Relaxed structures: I4/mmm Ca4Sb2O(001) on I-42d SiO2(001)

1 cell of Ca4Sb2O(001) on 1 of SiO2(001), with [100] along [100]; the film is strained by +4.4% and +4.4% in the plane and −2.2% along its normal. The learned potential PET-MAD placed the film on the substrate, for up to three pairs of terminations. DFT then relaxed up to 6 Å on each side of the interface, with the rest of the substrate held and the rest of the film rigid, and the same atoms of each slab alone.

The interface (12 Ca, 23 O, 6 Sb and 10 Si atoms), relaxed in r2SCAN+rVV10:
51
Lattice="4.8856 0 0 0 4.8856 0 0 0 53.76" pbc="T T F"
O 2.179 3.161 7.088
Si 2.685 4.274 7.974
O 4.204 4.529 8.39
O 1.787 0.417 8.834
Si 0.332 0.199 9.513
O 4.628 1.563 10.129
O 0.553 3.999 10.689
Si 0.057 2.606 11.322
O 3.629 2.931 12.189
O 1.199 1.95 12.253
Si 2.443 2.443 13.155
O 2.97 1.221 14.068
O 1.916 3.664 14.068
Si 2.443 0 14.98
O 1.221 0.527 15.892
O 3.664 4.359 15.892
Si 0 0 16.804
O 4.359 1.221 17.716
O 0.527 3.664 17.716
Si 0 2.443 18.629
O 3.659 2.953 19.533
O 1.212 1.965 19.577
Si 2.393 2.611 20.464
O 1.936 4.006 21.14
O 2.784 1.577 21.634
Si 2.614 0.099 22.231
O 4.077 4.484 22.665
O 1.654 0.104 23.561
O 0.654 2.559 23.813
Si 0.262 4.079 23.815
Ca 1.91 1.746 25.321
Sb 4.346 4.519 26.199
Ca 4.376 2.026 28.335
Ca 1.921 4.441 28.341
O 1.935 2.007 28.492
Sb 4.373 4.454 30.469
Ca 1.929 2.011 30.869
Ca 4.373 4.454 33.636
Sb 1.93 2.01 34.034
Ca 4.374 2.011 36.224
Ca 1.929 4.452 36.226
O 4.373 4.453 36.224
Sb 1.931 2.011 38.415
Ca 4.372 4.454 38.815
Ca 1.93 2.011 41.582
Sb 4.373 4.453 41.981
O 1.929 2.008 44.213
Ca 4.372 2.008 44.169
Ca 1.93 4.455 44.168
Sb 4.369 4.453 46.38
Ca 1.931 2.012 46.601

The strained slab of I4/mmm Ca4Sb2O(001) alone (12 Ca, 3 O and 6 Sb atoms), relaxed in r2SCAN+rVV10:
21
Lattice="4.8856 0 0 0 4.8856 0 0 0 34.56" pbc="T T F"
Ca 1.985 2.08 6.895
Sb 4.424 4.524 7.121
O 1.986 2.079 9.281
Ca 4.428 2.077 9.334
Ca 1.986 4.52 9.336
Sb 4.429 4.523 11.532
Ca 1.985 2.08 11.933
Ca 4.428 4.523 14.699
Sb 1.986 2.079 15.098
Ca 4.429 2.08 17.287
Ca 1.985 4.521 17.29
O 4.428 4.522 17.288
Sb 1.986 2.08 19.479
Ca 4.428 4.523 19.879
Ca 1.986 2.08 22.645
Sb 4.429 4.522 23.044
Ca 4.427 2.077 25.233
Ca 1.985 4.524 25.231
O 1.984 2.077 25.276
Sb 4.425 4.522 27.443
Ca 1.986 2.081 27.665
